Relaxed structures: P63/mmc Ti2AlC(0001) on P42/mnm SnO2(100)

11 cells of Ti2AlC(0001) on 6 of SnO2(100), with [5-4-10] along [01-2]; the film is strained by +4.2% and −1.2% in the plane and −0.6% along its normal. The learned potential PET-MAD placed the film on the substrate, for up to three pairs of terminations. DFT then relaxed up to 6 Å on each side of the interface, with the rest of the substrate held and the rest of the film rigid, and the same atoms of each slab alone.

The interface (22 Al, 22 C, 96 O, 48 Sn and 44 Ti atoms), relaxed in r2SCAN+rVV10:
232
Lattice="6.4097 4.7519 0 -6.4097 9.5039 0 0 0 44.8" pbc="T T F"
O -0.001 1.725 6.571
O -3.206 6.477 6.571
O -0.001 6.477 6.571
O 3.204 6.477 6.571
O -3.206 11.229 6.571
O -0.001 11.229 6.571
Sn 1.601 2.321 7.605
Sn -1.603 7.073 7.605
Sn 1.601 7.073 7.605
Sn 4.806 7.073 7.605
Sn -1.603 11.825 7.605
Sn 1.601 11.825 7.605
O 0 3.425 8.465
O 3.205 3.425 8.465
O -3.205 8.177 8.465
O 0 8.177 8.465
O 3.205 8.177 8.465
O 0 12.929 8.465
O -1.604 5.725 9.123
O 1.601 5.725 9.123
O 4.806 5.725 9.123
O -4.809 10.477 9.123
O -1.604 10.477 9.123
O 1.601 10.477 9.123
Sn -0.001 0.005 10.007
Sn -3.206 4.757 10.007
Sn -0.001 4.757 10.007
Sn 3.203 4.757 10.007
Sn -3.206 9.509 10.007
Sn -0.001 9.509 10.007
O -1.604 3.822 10.915
O 1.601 3.822 10.915
O 4.806 3.822 10.915
O -4.809 8.574 10.915
O -1.604 8.574 10.915
O 1.601 8.574 10.915
O 0 1.451 11.466
O -3.205 6.203 11.466
O 0 6.203 11.466
O 3.205 6.203 11.466
O -3.205 10.955 11.466
O 0 10.955 11.466
Sn -1.602 2.376 12.379
Sn 1.602 2.376 12.379
Sn -4.807 7.128 12.379
Sn -1.602 7.128 12.379
Sn 1.602 7.128 12.379
Sn -1.602 11.88 12.379
O 0 3.3 13.303
O 3.205 3.3 13.303
O -3.205 8.052 13.303
O 0 8.052 13.303
O 3.205 8.052 13.303
O 0 12.803 13.303
O -1.602 5.676 13.832
O 1.602 5.676 13.832
O 4.807 5.676 13.832
O -4.807 10.427 13.832
O -1.602 10.427 13.832
O 1.602 10.427 13.832
Sn 0 0 14.755
Sn -3.205 4.752 14.755
Sn 0 4.752 14.755
Sn 3.205 4.752 14.755
Sn -3.205 9.504 14.755
Sn 0 9.504 14.755
O -1.602 3.828 15.679
O 1.602 3.828 15.679
O 4.807 3.828 15.679
O -4.807 8.58 15.679
O -1.602 8.58 15.679
O 1.602 8.58 15.679
O 0 1.452 16.208
O -3.205 6.204 16.208
O 0 6.204 16.208
O 3.205 6.204 16.208
O -3.205 10.956 16.208
O 0 10.956 16.208
Sn -1.602 2.376 17.131
Sn 1.602 2.376 17.131
Sn -4.807 7.128 17.131
Sn -1.602 7.128 17.131
Sn 1.602 7.128 17.131
Sn -1.602 11.88 17.131
O 0 3.3 18.055
O 3.205 3.3 18.055
O -3.205 8.052 18.055
O 0 8.052 18.055
O 3.205 8.052 18.055
O 0 12.803 18.055
O -1.602 5.676 18.584
O 1.602 5.676 18.584
O 4.807 5.676 18.584
O -4.807 10.427 18.584
O -1.602 10.427 18.584
O 1.602 10.427 18.584
Sn 0 0 19.507
Sn -3.205 4.752 19.507
Sn 0 4.752 19.507
Sn 3.205 4.752 19.507
Sn -3.205 9.504 19.507
Sn 0 9.504 19.507
O -1.6 3.848 20.469
O 1.594 3.845 20.461
O 4.812 3.84 20.459
O -4.811 8.586 20.479
O -1.607 8.622 20.472
O 1.609 8.632 20.464
O 3.201 6.219 20.944
O 0 6.29 20.888
O -3.219 10.959 20.948
O 0 1.451 20.959
O -3.193 6.224 20.954
O 0.002 10.939 20.985
Sn 1.59 2.361 21.875
Sn -1.585 7.147 21.875
Sn 4.805 7.105 21.877
Sn 1.591 7.166 21.855
Sn 1.62 11.832 21.892
Sn -1.615 11.867 21.861
O 3.186 3.235 22.835
O -0.008 3.207 22.901
O 3.214 7.943 22.893
O -3.205 7.978 22.91
O -0.002 8.063 22.902
O 0.012 12.661 22.918
O -1.544 5.644 23.23
O 1.51 5.656 23.189
O 4.815 5.527 23.255
O -4.811 10.342 23.315
O 1.677 10.297 23.349
O -1.657 10.395 23.311
Sn 3.109 4.805 24.186
Sn -3.088 4.716 24.313
Sn -0.003 4.785 24.268
Sn -3.214 9.499 24.283
Sn -0.007 9.587 24.293
Sn -0.005 14.227 24.267
O 1.869 8.225 25.817
O 0.775 2.228 25.889
O 3.811 2.942 25.873
O 4.305 6.175 25.936
O -3.937 6.508 25.881
O -0.985 7.385 25.877
Ti -0.408 1.049 27.003
Ti 2.458 1.872 26.966
Ti 0.269 3.789 26.992
Ti 3.255 4.759 26.992
Ti -2.171 6.171 26.972
Ti 0.683 7.044 26.965
Ti 3.577 7.696 26.951
Ti -4.437 8.064 26.993
Ti -1.479 8.95 27.005
Ti 1.473 9.923 27.021
Ti -1.128 12.149 27.039
C -0.404 5.62 28.1
C 2.515 6.486 28.14
C -5.044 9.946 28.094
C -2.14 10.799 28.124
C 0.765 11.669 28.125
C -0.981 2.637 28.176
C 1.951 3.485 28.16
C 4.866 4.342 28.185
C -2.729 7.783 28.168
C 0.193 8.639 28.184
C 3.103 9.508 28.164
Ti -1.569 4.331 29.24
Ti 1.344 5.202 29.242
Ti -3.32 9.528 29.238
Ti 0.788 2.145 29.333
Ti 3.669 3.023 29.334
Ti 4.269 6.059 29.334
Ti -3.898 6.482 29.332
Ti -0.985 7.32 29.328
Ti 1.929 8.201 29.321
Ti -0.387 10.373 29.267
Ti 0.204 13.414 29.251
Al -0.421 0.822 31.533
Al 0.162 3.846 31.533
Al 3.075 4.71 31.533
Al -2.169 6.006 31.533
Al 0.744 6.87 31.533
Al 3.658 7.734 31.533
Al -4.5 8.166 31.533
Al -1.586 9.03 31.533
Al 1.327 9.894 31.533
Al -3.917 11.19 31.533
Al -1.004 12.054 31.533
Ti 0.752 2.133 33.767
Ti 3.666 2.997 33.767
Ti -1.578 4.293 33.767
Ti 1.335 5.157 33.767
Ti 4.248 6.021 33.767
Ti -3.909 6.453 33.767
Ti -0.996 7.317 33.767
Ti 1.918 8.181 33.767
Ti -3.327 9.477 33.767
Ti -0.413 10.341 33.767
Ti 0.17 13.365 33.767
C -0.994 2.568 34.903
C 1.92 3.432 34.903
C 4.833 4.296 34.903
C -0.411 5.592 34.903
C 2.502 6.456 34.903
C -2.742 7.752 34.903
C 0.172 8.616 34.903
C 3.085 9.48 34.903
C -5.073 9.912 34.903
C -2.159 10.776 34.903
C 0.754 11.64 34.903
Ti -0.408 0.844 36.051
Ti 0.175 3.868 36.051
Ti 3.088 4.732 36.051
Ti -2.156 6.028 36.051
Ti 0.758 6.892 36.051
Ti 3.671 7.756 36.051
Ti -4.487 8.188 36.051
Ti -1.573 9.052 36.051
Ti 1.34 9.916 36.051
Ti -3.904 11.212 36.051
Ti -0.99 12.076 36.051
Al 0.765 2.161 38.272
Al 3.678 3.025 38.272
Al -1.566 4.321 38.272
Al 1.347 5.185 38.272
Al 4.261 6.049 38.272
Al -3.897 6.481 38.272
Al -0.984 7.345 38.272
Al 1.93 8.209 38.272
Al -3.314 9.505 38.272
Al -0.401 10.369 38.272
Al 0.182 13.393 38.272

The strained slab of P63/mmc Ti2AlC(0001) alone (22 Al, 22 C and 44 Ti atoms), relaxed in r2SCAN+rVV10:
88
Lattice="6.4097 4.7519 0 -6.4097 9.5039 0 0 0 25.6" pbc="T T F"
Ti -0.377 0.899 7.175
Ti 0.205 3.923 7.175
Ti 3.118 4.787 7.175
Ti -2.126 6.083 7.175
Ti 0.787 6.947 7.175
Ti 3.701 7.811 7.175
Ti -4.457 8.243 7.175
Ti -1.543 9.107 7.175
Ti 1.37 9.971 7.175
Ti -3.874 11.267 7.175
Ti -0.96 12.131 7.175
C -0.969 2.618 8.266
C 1.945 3.482 8.267
C 4.859 4.346 8.267
C -0.386 5.642 8.267
C 2.528 6.506 8.267
C -2.717 7.802 8.266
C 0.197 8.666 8.267
C 3.11 9.53 8.267
C -5.047 9.962 8.267
C -2.134 10.826 8.267
C 0.78 11.69 8.267
Ti 0.776 2.182 9.434
Ti 3.689 3.046 9.434
Ti -1.555 4.342 9.434
Ti 1.359 5.206 9.434
Ti 4.272 6.07 9.434
Ti -3.885 6.502 9.434
Ti -0.972 7.366 9.434
Ti 1.941 8.23 9.434
Ti -3.303 9.526 9.434
Ti -0.389 10.39 9.434
Ti 0.193 13.414 9.434
Al -0.409 0.85 11.68
Al 0.174 3.874 11.68
Al 3.087 4.738 11.68
Al -2.157 6.034 11.68
Al 0.757 6.898 11.68
Al 3.67 7.762 11.68
Al -4.488 8.194 11.68
Al -1.574 9.058 11.68
Al 1.339 9.922 11.68
Al -3.905 11.218 11.68
Al -0.991 12.082 11.68
Ti 0.765 2.161 13.914
Ti 3.678 3.025 13.914
Ti -1.566 4.321 13.914
Ti 1.347 5.185 13.914
Ti 4.261 6.049 13.914
Ti -3.897 6.481 13.914
Ti -0.984 7.345 13.914
Ti 1.93 8.209 13.914
Ti -3.314 9.505 13.914
Ti -0.401 10.369 13.914
Ti 0.182 13.393 13.914
C -0.981 2.596 15.051
C 1.932 3.46 15.051
C 4.846 4.324 15.051
C -0.399 5.62 15.051
C 2.515 6.484 15.051
C -2.729 7.78 15.051
C 0.184 8.644 15.051
C 3.098 9.508 15.051
C -5.06 9.94 15.051
C -2.147 10.804 15.051
C 0.767 11.668 15.051
Ti -0.395 0.872 16.199
Ti 0.187 3.896 16.199
Ti 3.101 4.76 16.199
Ti -2.143 6.056 16.199
Ti 0.77 6.92 16.199
Ti 3.683 7.784 16.199
Ti -4.474 8.216 16.199
Ti -1.561 9.08 16.199
Ti 1.353 9.944 16.199
Ti -3.892 11.24 16.199
Ti -0.978 12.104 16.199
Al 0.777 2.189 18.419
Al 3.69 3.053 18.419
Al -1.554 4.349 18.419
Al 1.36 5.213 18.419
Al 4.273 6.077 18.419
Al -3.885 6.509 18.419
Al -0.971 7.373 18.419
Al 1.942 8.237 18.419
Al -3.302 9.533 18.419
Al -0.388 10.397 18.419
Al 0.194 13.421 18.419
